Relaxed point defects in BaBi2O6 (P-31m)

Each is one defect in a periodic cell, named by the atoms that it adds and removes. Nearby atoms may have rearranged, and its site needn't be the most stable one. Unless it was free, the lattice is the bulk crystal's, which may come from another functional.

One interstitial O atom (Ba6Bi12O37), loosely relaxed in r2SCAN:
55
Lattice="8.4089 4.8549 0 0 9.7098 0 0 0 11.5613" pbc="T T T"
Ba 5.496 9.668 0.047
O 2.586 10.137 1.133
O 1.685 9.119 1.638
O 1.775 3.181 1.742
O 5.04 4.865 1.715
O 7.338 6.755 1.681
O 4.493 7.789 1.742
O 4.661 11.673 1.678
O 7.643 9.71 1.806
O 7.48 12.741 1.817
O 1.827 6.362 1.979
Bi 2.878 1.727 2.828
Bi 0.02 3.226 2.907
Bi 5.649 6.472 2.932
Bi 5.704 12.972 2.942
Bi 2.805 7.928 3.022
Bi 8.406 11.265 3.018
O 3.464 9.718 3.926
O 1.096 1.737 3.971
O 3.919 3.03 4.102
O 6.323 4.868 4.141
O 6.725 7.803 4.147
O 0.573 4.771 4.233
O 3.99 6.714 4.247
O 6.667 11.56 4.186
O 1.107 7.737 4.265
Ba 0.005 0.025 5.8
Ba 2.768 4.85 5.814
Ba 5.563 9.662 5.778
O 1.664 2.985 7.445
O 4.472 7.834 7.443
O 2.115 9.697 7.44
O 4.485 11.568 7.433
O 4.9 4.849 7.457
O 1.683 6.68 7.506
O 7.29 6.711 7.477
O 7.657 9.716 7.524
O 7.322 12.742 7.513
Bi 2.752 1.613 8.646
Bi 5.552 3.222 8.654
Bi 5.548 6.476 8.653
Bi 2.755 8.089 8.667
Bi 8.365 8.09 8.688
Bi 8.358 11.328 8.716
O 1.016 1.815 9.844
O 3.808 2.997 9.84
O 3.472 9.712 9.808
O 0.656 4.845 9.885
O 6.12 4.848 9.888
O 3.841 6.745 9.88
O 6.638 7.822 9.893
O 1.026 7.879 9.886
O 6.611 11.563 9.897
Ba 8.215 4.905 11.491
Ba 2.884 4.887 11.554

One interstitial O atom (Ba6Bi12O37, charge +2), loosely relaxed in r2SCAN:
55
Lattice="8.4089 4.8549 0 0 9.7098 0 0 0 11.5613" pbc="T T T"
Ba 5.586 9.627 0.012
Ba 8.327 14.382 0.088
O 1.408 2.366 1.177
O 7.721 9.657 1.628
O 4.529 11.479 1.626
O 4.923 4.746 1.718
O 7.19 6.63 1.658
O 4.468 7.699 1.739
O 2.169 9.498 1.679
O 7.3 12.6 1.705
O 1.693 6.596 1.759
Bi 8.248 8.026 2.8
Bi 2.852 11.122 2.803
Bi 8.367 11.243 2.916
Bi 5.575 12.848 2.896
Bi 5.541 6.348 2.958
Bi 2.772 7.944 2.982
O 1.051 1.788 3.791
O 3.747 2.93 3.968
O 0.656 4.699 4.011
O 6.237 4.73 4.129
O 6.656 7.737 4.123
O 3.431 9.613 4.13
O 6.61 11.433 4.074
O 3.839 6.584 4.184
O 1.015 7.751 4.15
Ba 0.037 0.059 5.749
Ba 2.786 4.766 5.814
Ba 5.655 9.687 5.792
O 5.024 4.934 7.437
O 4.613 7.925 7.445
O 4.627 11.646 7.44
O 1.819 6.754 7.465
O 2.149 9.826 7.536
O 7.832 9.784 7.484
O 7.449 12.821 7.464
O 7.505 6.747 7.573
O 1.76 2.994 7.666
Bi 5.712 3.326 8.644
Bi 5.685 6.542 8.64
Bi 2.875 8.161 8.632
Bi 0.075 6.572 8.668
Bi 2.989 11.376 8.703
Bi 0.019 3.385 8.758
O 3.956 3.133 9.836
O 6.3 4.943 9.877
O 0.768 4.969 9.898
O 4.023 6.911 9.883
O 1.185 7.906 9.88
O 6.735 7.908 9.909
O 3.541 9.765 9.882
O 6.745 11.638 9.863
O 1.224 2.031 10.338
O 1.833 2.804 11.427
Ba 3.026 5.226 11.497

One interstitial O atom (Ba6Bi12O37, charge +4), loosely relaxed in r2SCAN:
55
Lattice="8.4089 4.8549 0 0 9.7098 0 0 0 11.5613" pbc="T T T"
Ba 2.787 4.845 0.043
Ba 5.958 9.679 0.139
O 3.156 9.733 0.869
O 1.751 2.85 1.664
O 1.762 6.842 1.673
O 7.373 6.772 1.702
O 7.999 9.71 1.672
O 7.392 12.673 1.712
O 5.015 4.854 1.77
O 4.568 7.826 1.781
O 4.559 11.591 1.779
Bi 0.053 3.237 2.936
Bi 0.054 6.473 2.932
Bi 2.89 1.816 3.046
Bi 5.727 6.453 2.972
Bi 2.899 7.892 3.045
Bi 5.728 12.964 2.965
O 3.427 9.711 3.864
O 0.809 4.855 4.059
O 6.441 4.851 4.115
O 6.74 7.895 4.127
O 6.73 11.511 4.117
O 1.133 1.854 4.155
O 4.014 3.061 4.224
O 4.021 6.662 4.24
O 1.141 7.847 4.157
Ba 5.561 9.695 5.81
Ba 2.761 4.853 5.852
Ba 8.378 4.856 5.888
O 1.518 3.046 7.427
O 4.818 4.851 7.535
O 1.536 6.651 7.46
O 7.208 6.696 7.528
O 4.432 7.892 7.548
O 4.423 11.55 7.497
O 7.235 12.736 7.55
O 2.162 9.7 7.604
O 7.492 9.709 7.608
Bi 2.64 1.762 8.576
Bi 2.645 7.946 8.613
Bi 5.494 3.23 8.709
Bi 5.492 6.46 8.72
Bi 8.242 8.095 8.723
Bi 8.245 11.312 8.738
O 0.974 1.776 9.835
O 3.735 2.932 9.903
O 0.533 4.843 9.937
O 3.744 6.765 9.928
O 0.981 7.911 9.869
O 5.943 4.839 9.991
O 6.598 7.733 9.995
O 6.571 11.635 9.981
O 3.416 9.717 10.26
O 2.551 9.739 11.293
Ba 7.994 4.875 11.5

One interstitial O atom (Ba6Bi12O37, charge +1, atomic moments summing to 0.8 μB), loosely relaxed in r2SCAN:
55
Lattice="8.4089 4.8549 0 0 9.7098 0 0 0 11.5613" pbc="T T T"
O 2.23 10.274 1.089
O 1.826 9.056 1.39
O 5.05 4.851 1.708
O 7.381 6.751 1.675
O 1.84 3.163 1.804
O 4.527 7.833 1.776
O 7.72 9.706 1.755
O 4.62 11.595 1.756
O 7.466 12.715 1.768
O 1.857 6.444 1.924
Bi 0.031 3.237 2.908
Bi 5.692 6.459 2.923
Bi 5.723 12.966 2.941
Bi 2.912 1.784 2.973
Bi 0.025 6.417 2.971
Bi 2.868 7.889 3.068
O 3.454 9.71 3.919
O 1.098 1.746 4.015
O 6.419 4.863 4.085
O 6.734 7.825 4.13
O 3.987 3.068 4.19
O 0.623 4.797 4.195
O 4.025 6.641 4.247
O 1.116 7.8 4.199
O 6.71 11.554 4.158
Ba 5.624 9.678 5.824
Ba 2.729 4.854 5.886
Ba 8.389 4.858 5.86
O 4.934 4.844 7.382
O 4.439 7.86 7.441
O 4.449 11.536 7.44
O 1.661 2.987 7.5
O 1.664 6.693 7.53
O 7.286 6.732 7.462
O 2.075 9.7 7.494
O 7.305 12.701 7.493
O 7.669 9.71 7.551
Bi 5.528 3.213 8.607
Bi 5.529 6.475 8.601
Bi 2.734 1.599 8.694
Bi 2.731 8.096 8.702
Bi 8.351 8.08 8.72
Bi 8.348 11.33 8.742
O 3.808 3 9.836
O 6.05 4.845 9.84
O 3.825 6.712 9.848
O 0.997 1.81 9.894
O 0.592 4.843 9.942
O 6.614 7.776 9.899
O 1.004 7.881 9.918
O 3.475 9.703 9.864
O 6.596 11.605 9.905
Ba 8.054 4.876 11.413
Ba 2.863 4.869 11.524
Ba 5.628 9.674 11.552

One interstitial O atom (Ba6Bi12O37, charge +3, atomic moments summing to 0.9 μB), loosely relaxed in r2SCAN:
55
Lattice="8.4089 4.8549 0 0 9.7098 0 0 0 11.5613" pbc="T T T"
Ba 2.82 4.854 0.035
Ba 5.855 9.689 0.132
O 3.006 9.706 0.907
O 1.785 2.905 1.659
O 7.405 6.747 1.728
O 1.786 6.795 1.674
O 7.937 9.711 1.69
O 7.429 12.703 1.744
O 5.051 4.856 1.783
O 4.622 7.802 1.795
O 4.626 11.613 1.788
Bi 0.079 3.237 2.924
Bi 0.072 6.47 2.931
Bi 2.927 1.809 2.993
Bi 5.742 6.448 2.998
Bi 2.929 7.89 3.007
Bi 5.746 12.971 2.99
O 3.453 9.708 3.844
O 1.164 1.827 4.11
O 0.828 4.852 4.054
O 1.169 7.862 4.13
O 6.783 7.882 4.147
O 6.765 11.521 4.14
O 4.013 3.04 4.231
O 6.443 4.853 4.164
O 4.021 6.672 4.252
Ba 5.556 9.699 5.801
Ba 2.754 4.854 5.859
Ba 0.007 9.712 5.892
O 1.544 3.015 7.437
O 4.82 4.852 7.505
O 1.548 6.683 7.457
O 7.206 6.699 7.515
O 4.415 11.504 7.537
O 7.223 12.73 7.53
O 4.415 7.92 7.553
O 2.129 9.703 7.63
O 7.529 9.708 7.566
Bi 2.637 1.739 8.647
Bi 5.482 3.233 8.692
Bi 5.476 6.468 8.693
Bi 2.637 7.967 8.663
Bi 8.253 8.096 8.712
Bi 8.25 11.315 8.724
O 0.942 1.81 9.863
O 3.73 2.993 9.889
O 0.527 4.847 9.925
O 3.736 6.719 9.906
O 0.943 7.886 9.881
O 6.552 11.618 9.95
O 5.971 4.85 9.953
O 6.573 7.765 9.957
O 3.332 9.713 10.251
O 2.41 9.725 11.302
Ba 7.985 4.869 11.501
